Relaxed structures from a DFT study of CHNC adsorbed on Si-terminated IrSi(011) (axes b < a < c)

They can include metastable forms and reference structures, such as a clean host or a free molecule. Learned potentials proposed many of the starting structures, and made any amorphous part.

A slab (C2HIr48NSi48), relaxed in rev-vdW-DF2 with the first 48 atoms held:
100
Lattice="13.176 0 0 -5.5698 11.9409 0 0 0 22.5" pbc="T T F"
Si 6.923 2.416 6
Si -0.296 2.818 6
Si 2.237 5.401 6
Si 8.194 5.803 6
Si -2.449 8.386 6
Si 3.507 8.788 6
Si 6.04 11.371 6
Si -1.179 11.774 6
Ir 0.398 0.6 6.788
Ir 4.62 2.107 6.788
Ir 8.888 3.585 6.788
Ir -0.066 5.092 6.788
Ir 4.201 6.571 6.788
Ir 8.423 8.078 6.788
Ir -0.485 9.556 6.788
Ir 3.737 11.063 6.788
Ir 6.696 0.194 7.05
Ir 10.963 1.672 7.05
Ir 2.009 3.179 7.05
Ir 6.277 4.657 7.05
Ir -2.677 6.164 7.05
Ir 1.59 7.643 7.05
Ir 5.812 9.15 7.05
Ir -3.096 10.628 7.05
Si 2.703 0.961 7.837
Si 8.66 1.364 7.837
Si 11.193 3.947 7.837
Si 3.973 4.349 7.837
Si 6.506 6.932 7.837
Si -0.713 7.334 7.837
Si 1.82 9.917 7.837
Si 7.777 10.319 7.837
Si 12.434 0.724 8.916
Si 5.215 1.126 8.916
Si 7.747 3.709 8.916
Si 0.528 4.111 8.916
Si 3.061 6.694 8.916
Si 9.018 7.096 8.916
Si -1.625 9.68 8.916
Si 4.331 10.082 8.916
Ir 10.131 0.415 9.704
Ir 1.222 1.894 9.704
Ir 5.444 3.401 9.704
Ir 9.712 4.879 9.704
Ir 0.758 6.386 9.704
Ir 5.025 7.864 9.704
Ir -3.929 9.371 9.704
Ir 0.339 10.849 9.704
Ir 7.524 1.498 9.911
Ir 2.837 4.483 9.905
Ir 7.099 5.951 9.903
Ir -1.85 7.483 9.899
Ir 2.427 8.945 9.898
Ir 6.638 10.455 9.907
Ir -2.261 11.931 9.911
Ir -1.354 3.016 9.978
Si 3.528 2.26 10.726
Si 9.502 2.648 10.736
Si -1.163 5.291 10.739
Si 7.316 8.228 10.717
Si 0.138 8.624 10.723
Si 2.625 11.222 10.735
Si -4.56 11.6 10.733
Si 4.778 5.644 10.789
Si 1.447 5.447 11.838
Si 0.093 2.066 11.868
Si 6.135 2.462 11.871
Si 8.562 5.083 11.866
Si 3.878 8.03 11.892
Si -3.26 8.435 11.868
Si -0.778 11.076 11.877
Si 5.24 11.418 11.877
Ir 2.154 3.205 12.518
Ir -2.527 6.205 12.517
Ir 1.571 7.779 12.535
Ir 5.939 9.185 12.544
Ir 6.842 0.25 12.592
Ir 10.946 1.811 12.585
Ir 6.246 4.834 12.558
Ir -3.096 10.781 12.566
Ir 4.187 1.306 12.8
Ir 8.352 2.858 12.787
Ir -0.473 4.226 12.797
Ir 7.987 7.276 12.777
Ir -1.039 8.833 12.76
Ir 3.302 10.253 12.772
Ir 7.471 11.796 12.801
Ir 3.645 5.803 13.151
Si 9.087 0.597 13.415
Si 1.855 1.012 13.428
Si 4.43 3.562 13.417
Si 10.332 4.023 13.412
Si 8.198 9.56 13.394
Si 0.963 9.962 13.408
Si -0.385 6.665 13.523
Si 5.687 7.005 13.453
C 2.387 5.62 14.601
C 0.014 5.293 14.723
N 1.357 5.295 15.133
H -0.684 4.927 15.48

A slab (C2HIr48NSi48), relaxed in rev-vdW-DF2 with the first 48 atoms held:
100
Lattice="13.176 0 0 -5.5698 11.9409 0 0 0 22.5" pbc="T T F"
Si 6.923 2.416 6
Si -0.296 2.818 6
Si 2.237 5.401 6
Si 8.194 5.803 6
Si -2.449 8.386 6
Si 3.507 8.788 6
Si 6.04 11.371 6
Si -1.179 11.774 6
Ir 0.398 0.6 6.788
Ir 4.62 2.107 6.788
Ir 8.888 3.585 6.788
Ir -0.066 5.092 6.788
Ir 4.201 6.571 6.788
Ir 8.423 8.078 6.788
Ir -0.485 9.556 6.788
Ir 3.737 11.063 6.788
Ir 6.696 0.194 7.05
Ir 10.963 1.672 7.05
Ir 2.009 3.179 7.05
Ir 6.277 4.657 7.05
Ir -2.677 6.164 7.05
Ir 1.59 7.643 7.05
Ir 5.812 9.15 7.05
Ir -3.096 10.628 7.05
Si 2.703 0.961 7.837
Si 8.66 1.364 7.837
Si 11.193 3.947 7.837
Si 3.973 4.349 7.837
Si 6.506 6.932 7.837
Si -0.713 7.334 7.837
Si 1.82 9.917 7.837
Si 7.777 10.319 7.837
Si 12.434 0.724 8.916
Si 5.215 1.126 8.916
Si 7.747 3.709 8.916
Si 0.528 4.111 8.916
Si 3.061 6.694 8.916
Si 9.018 7.096 8.916
Si -1.625 9.68 8.916
Si 4.331 10.082 8.916
Ir 10.131 0.415 9.704
Ir 1.222 1.894 9.704
Ir 5.444 3.401 9.704
Ir 9.712 4.879 9.704
Ir 0.758 6.386 9.704
Ir 5.025 7.864 9.704
Ir -3.929 9.371 9.704
Ir 0.339 10.849 9.704
Ir 3.316 -0.001 9.919
Ir 7.521 1.504 9.916
Ir 2.848 4.497 9.923
Ir 7.108 5.963 9.917
Ir -1.845 7.48 9.899
Ir 6.644 10.461 9.911
Ir -1.363 3.004 9.953
Ir 2.42 8.942 9.969
Si 3.52 2.273 10.745
Si 9.506 2.651 10.748
Si -1.158 5.277 10.745
Si 7.317 8.248 10.74
Si 0.135 8.614 10.743
Si -4.548 11.604 10.746
Si 4.8 5.649 10.76
Si 2.622 11.241 10.751
Si 1.413 5.477 11.812
Si 0.116 2.115 11.875
Si 6.145 2.503 11.889
Si 8.565 5.106 11.873
Si 3.936 8.112 11.891
Si -3.212 8.484 11.861
Si -0.735 11.113 11.882
Si 5.267 11.457 11.885
Ir -2.536 6.234 12.501
Ir 6.862 0.296 12.634
Ir 10.973 1.846 12.605
Ir 2.176 3.271 12.556
Ir 6.25 4.871 12.554
Ir 5.991 9.255 12.594
Ir -3.043 10.809 12.592
Ir 4.205 1.345 12.816
Ir 8.37 2.892 12.803
Ir -0.466 4.267 12.823
Ir 8.027 7.318 12.789
Ir 1.659 7.69 12.811
Ir -0.959 8.86 12.802
Ir 3.312 10.284 12.789
Ir 7.513 11.839 12.815
Ir 3.756 5.909 13.127
Si 9.112 0.633 13.422
Si 1.883 1.054 13.429
Si 4.41 3.615 13.437
Si 10.349 4.056 13.428
Si 8.254 9.601 13.413
Si 0.996 10.012 13.447
Si 5.748 7.073 13.479
Si -0.491 6.675 13.591
C 2.172 6.345 14.267
C 0.128 5.456 14.836
N 1.478 5.623 15.043
H -0.429 4.914 15.604

A slab (C2HIr48NSi48), relaxed in rev-vdW-DF2 with the first 48 atoms held:
100
Lattice="13.176 0 0 -5.5698 11.9409 0 0 0 22.5" pbc="T T F"
Si 6.923 2.416 6
Si -0.296 2.818 6
Si 2.237 5.401 6
Si 8.194 5.803 6
Si -2.449 8.386 6
Si 3.507 8.788 6
Si 6.04 11.371 6
Si -1.179 11.774 6
Ir 0.398 0.6 6.788
Ir 4.62 2.107 6.788
Ir 8.888 3.585 6.788
Ir -0.066 5.092 6.788
Ir 4.201 6.571 6.788
Ir 8.423 8.078 6.788
Ir -0.485 9.556 6.788
Ir 3.737 11.063 6.788
Ir 6.696 0.194 7.05
Ir 10.963 1.672 7.05
Ir 2.009 3.179 7.05
Ir 6.277 4.657 7.05
Ir -2.677 6.164 7.05
Ir 1.59 7.643 7.05
Ir 5.812 9.15 7.05
Ir -3.096 10.628 7.05
Si 2.703 0.961 7.837
Si 8.66 1.364 7.837
Si 11.193 3.947 7.837
Si 3.973 4.349 7.837
Si 6.506 6.932 7.837
Si -0.713 7.334 7.837
Si 1.82 9.917 7.837
Si 7.777 10.319 7.837
Si 12.434 0.724 8.916
Si 5.215 1.126 8.916
Si 7.747 3.709 8.916
Si 0.528 4.111 8.916
Si 3.061 6.694 8.916
Si 9.018 7.096 8.916
Si -1.625 9.68 8.916
Si 4.331 10.082 8.916
Ir 10.131 0.415 9.704
Ir 1.222 1.894 9.704
Ir 5.444 3.401 9.704
Ir 9.712 4.879 9.704
Ir 0.758 6.386 9.704
Ir 5.025 7.864 9.704
Ir -3.929 9.371 9.704
Ir 0.339 10.849 9.704
Ir 3.317 0.011 9.929
Ir -1.371 2.976 9.916
Ir 2.842 4.488 9.918
Ir 7.114 5.967 9.918
Ir -1.849 7.474 9.917
Ir 2.428 8.946 9.905
Ir 6.646 10.469 9.92
Ir 7.525 1.499 9.953
Si 9.524 2.651 10.742
Si 7.31 8.25 10.748
Si 0.146 8.623 10.725
Si 2.632 11.224 10.73
Si 3.531 2.264 10.768
Si -1.171 5.258 10.753
Si 4.825 5.642 10.754
Si -4.548 11.609 10.75
Si -0.756 11.067 11.845
Si 0.127 2.148 11.89
Si 6.147 2.563 11.86
Si 8.612 5.152 11.889
Si 1.465 5.468 11.881
Si 3.912 8.149 11.88
Si -3.247 8.469 11.877
Si 5.241 11.477 11.889
Ir 10.995 1.856 12.618
Ir 2.232 3.242 12.566
Ir 6.307 4.867 12.625
Ir -2.509 6.257 12.61
Ir 1.603 7.821 12.562
Ir 5.956 9.277 12.595
Ir -3.064 10.821 12.58
Ir 6.743 0.36 12.716
Ir -1.018 8.837 12.739
Ir 8.384 2.89 12.783
Ir -0.459 4.332 12.806
Ir 3.692 5.894 12.808
Ir 7.999 7.34 12.814
Ir 3.255 10.334 12.802
Ir 7.498 11.845 12.816
Ir 4.225 1.379 13.171
Si 9.099 0.65 13.429
Si 10.359 4.048 13.411
Si -0.252 6.624 13.427
Si 5.661 7.071 13.424
Si 8.221 9.616 13.428
Si 1.868 1.043 13.451
Si 4.428 3.71 13.479
Si 0.998 9.907 13.624
C 5.54 0.432 14.293
C 0.405 10.421 15.343
N -0.045 11.661 15.387
H 0.331 9.814 16.253

A slab (C2HIr48NSi48), relaxed in rev-vdW-DF2 with the first 48 atoms held:
100
Lattice="13.176 0 0 -5.5698 11.9409 0 0 0 22.5" pbc="T T F"
Si 6.923 2.416 6
Si -0.296 2.818 6
Si 2.237 5.401 6
Si 8.194 5.803 6
Si -2.449 8.386 6
Si 3.507 8.788 6
Si 6.04 11.371 6
Si -1.179 11.774 6
Ir 0.398 0.6 6.788
Ir 4.62 2.107 6.788
Ir 8.888 3.585 6.788
Ir -0.066 5.092 6.788
Ir 4.201 6.571 6.788
Ir 8.423 8.078 6.788
Ir -0.485 9.556 6.788
Ir 3.737 11.063 6.788
Ir 6.696 0.194 7.05
Ir 10.963 1.672 7.05
Ir 2.009 3.179 7.05
Ir 6.277 4.657 7.05
Ir -2.677 6.164 7.05
Ir 1.59 7.643 7.05
Ir 5.812 9.15 7.05
Ir -3.096 10.628 7.05
Si 2.703 0.961 7.837
Si 8.66 1.364 7.837
Si 11.193 3.947 7.837
Si 3.973 4.349 7.837
Si 6.506 6.932 7.837
Si -0.713 7.334 7.837
Si 1.82 9.917 7.837
Si 7.777 10.319 7.837
Si 12.434 0.724 8.916
Si 5.215 1.126 8.916
Si 7.747 3.709 8.916
Si 0.528 4.111 8.916
Si 3.061 6.694 8.916
Si 9.018 7.096 8.916
Si -1.625 9.68 8.916
Si 4.331 10.082 8.916
Ir 10.131 0.415 9.704
Ir 1.222 1.894 9.704
Ir 5.444 3.401 9.704
Ir 9.712 4.879 9.704
Ir 0.758 6.386 9.704
Ir 5.025 7.864 9.704
Ir -3.929 9.371 9.704
Ir 0.339 10.849 9.704
Ir 7.52 1.502 9.913
Ir 2.828 4.477 9.892
Ir 7.11 5.955 9.921
Ir -1.853 7.473 9.91
Ir 2.423 8.941 9.898
Ir 6.637 10.453 9.918
Ir -2.258 11.923 9.905
Ir -1.37 3.011 9.959
Si 3.558 2.252 10.707
Si 9.488 2.659 10.738
Si 4.827 5.615 10.737
Si 7.318 8.231 10.735
Si 0.121 8.625 10.743
Si 2.622 11.223 10.731
Si -4.551 11.593 10.721
Si -1.199 5.289 10.762
Si 0.049 2.041 11.836
Si 1.376 5.471 11.785
Si 6.089 2.49 11.9
Si 8.582 5.099 11.898
Si 3.884 8.074 11.859
Si -3.234 8.39 11.894
Si -0.795 11.05 11.893
Si 5.229 11.403 11.883
Ir 2.087 3.193 12.451
Ir 1.585 7.805 12.538
Ir -3.106 10.747 12.548
Ir 6.814 0.262 12.569
Ir 10.929 1.803 12.569
Ir 6.222 4.795 12.63
Ir -2.477 6.194 12.639
Ir 5.93 9.174 12.575
Ir 3.606 5.828 12.732
Ir 4.167 1.339 12.794
Ir 8.341 2.868 12.793
Ir -0.467 4.198 12.791
Ir 7.976 7.269 12.789
Ir -1.011 8.804 12.811
Ir 3.284 10.268 12.784
Ir 7.469 11.779 12.777
Si 9.063 0.608 13.405
Si 1.858 0.986 13.409
Si 5.607 6.969 13.445
Si 8.197 9.541 13.398
Si 0.958 9.976 13.417
Si 10.341 4.002 13.451
Si -0.214 6.586 13.59
Si 4.363 3.591 13.7
C 2.586 4.191 14.215
C 0.389 5.084 14.644
N 1.732 4.822 14.922
H -0.265 4.839 15.493

A slab (C2HIr48NSi48), relaxed in rev-vdW-DF2 with the first 48 atoms held:
100
Lattice="13.176 0 0 -5.5698 11.9409 0 0 0 22.5" pbc="T T F"
Si 6.923 2.416 6
Si -0.296 2.818 6
Si 2.237 5.401 6
Si 8.194 5.803 6
Si -2.449 8.386 6
Si 3.507 8.788 6
Si 6.04 11.371 6
Si -1.179 11.774 6
Ir 0.398 0.6 6.788
Ir 4.62 2.107 6.788
Ir 8.888 3.585 6.788
Ir -0.066 5.092 6.788
Ir 4.201 6.571 6.788
Ir 8.423 8.078 6.788
Ir -0.485 9.556 6.788
Ir 3.737 11.063 6.788
Ir 6.696 0.194 7.05
Ir 10.963 1.672 7.05
Ir 2.009 3.179 7.05
Ir 6.277 4.657 7.05
Ir -2.677 6.164 7.05
Ir 1.59 7.643 7.05
Ir 5.812 9.15 7.05
Ir -3.096 10.628 7.05
Si 2.703 0.961 7.837
Si 8.66 1.364 7.837
Si 11.193 3.947 7.837
Si 3.973 4.349 7.837
Si 6.506 6.932 7.837
Si -0.713 7.334 7.837
Si 1.82 9.917 7.837
Si 7.777 10.319 7.837
Si 12.434 0.724 8.916
Si 5.215 1.126 8.916
Si 7.747 3.709 8.916
Si 0.528 4.111 8.916
Si 3.061 6.694 8.916
Si 9.018 7.096 8.916
Si -1.625 9.68 8.916
Si 4.331 10.082 8.916
Ir 10.131 0.415 9.704
Ir 1.222 1.894 9.704
Ir 5.444 3.401 9.704
Ir 9.712 4.879 9.704
Ir 0.758 6.386 9.704
Ir 5.025 7.864 9.704
Ir -3.929 9.371 9.704
Ir 0.339 10.849 9.704
Ir -1.373 2.971 9.915
Ir 2.835 4.497 9.911
Ir 7.114 5.963 9.907
Ir -1.849 7.476 9.92
Ir 2.423 8.939 9.902
Ir 6.641 10.46 9.916
Ir 3.329 0.027 9.956
Ir 7.514 1.479 9.979
Si 3.515 2.307 10.714
Si 9.523 2.648 10.732
Si -1.177 5.256 10.738
Si 4.825 5.642 10.727
Si 7.308 8.245 10.74
Si 0.14 8.615 10.724
Si 2.639 11.205 10.726
Si -4.553 11.603 10.748
Si 0.11 2.116 11.889
Si 6.102 2.493 11.862
Si 8.584 5.116 11.873
Si 1.436 5.43 11.877
Si 3.898 8.13 11.884
Si -3.258 8.448 11.886
Si -0.741 11.046 11.851
Si 5.237 11.453 11.884
Ir 6.277 4.822 12.537
Ir 10.977 1.842 12.606
Ir 2.196 3.205 12.562
Ir -2.539 6.233 12.587
Ir 1.6 7.786 12.556
Ir 5.936 9.237 12.589
Ir -3.09 10.77 12.586
Ir 4.196 1.23 12.833
Ir 8.355 2.861 12.75
Ir -0.499 4.301 12.787
Ir 3.661 5.843 12.758
Ir 7.972 7.3 12.797
Ir -1.004 8.819 12.774
Ir 3.259 10.337 12.813
Ir 7.48 11.821 12.806
Ir 6.765 0.306 13.047
Si 10.324 4.025 13.416
Si -0.279 6.578 13.406
Si 5.632 7 13.413
Si 8.203 9.577 13.409
Si 9.127 0.654 13.462
Si 1.853 1.029 13.453
Si 0.967 9.914 13.482
Si 4.343 3.696 13.602
C 5.575 1.251 14.294
C 5.13 3.266 15.249
N 5.68 2.058 15.304
H 5.272 3.929 16.109
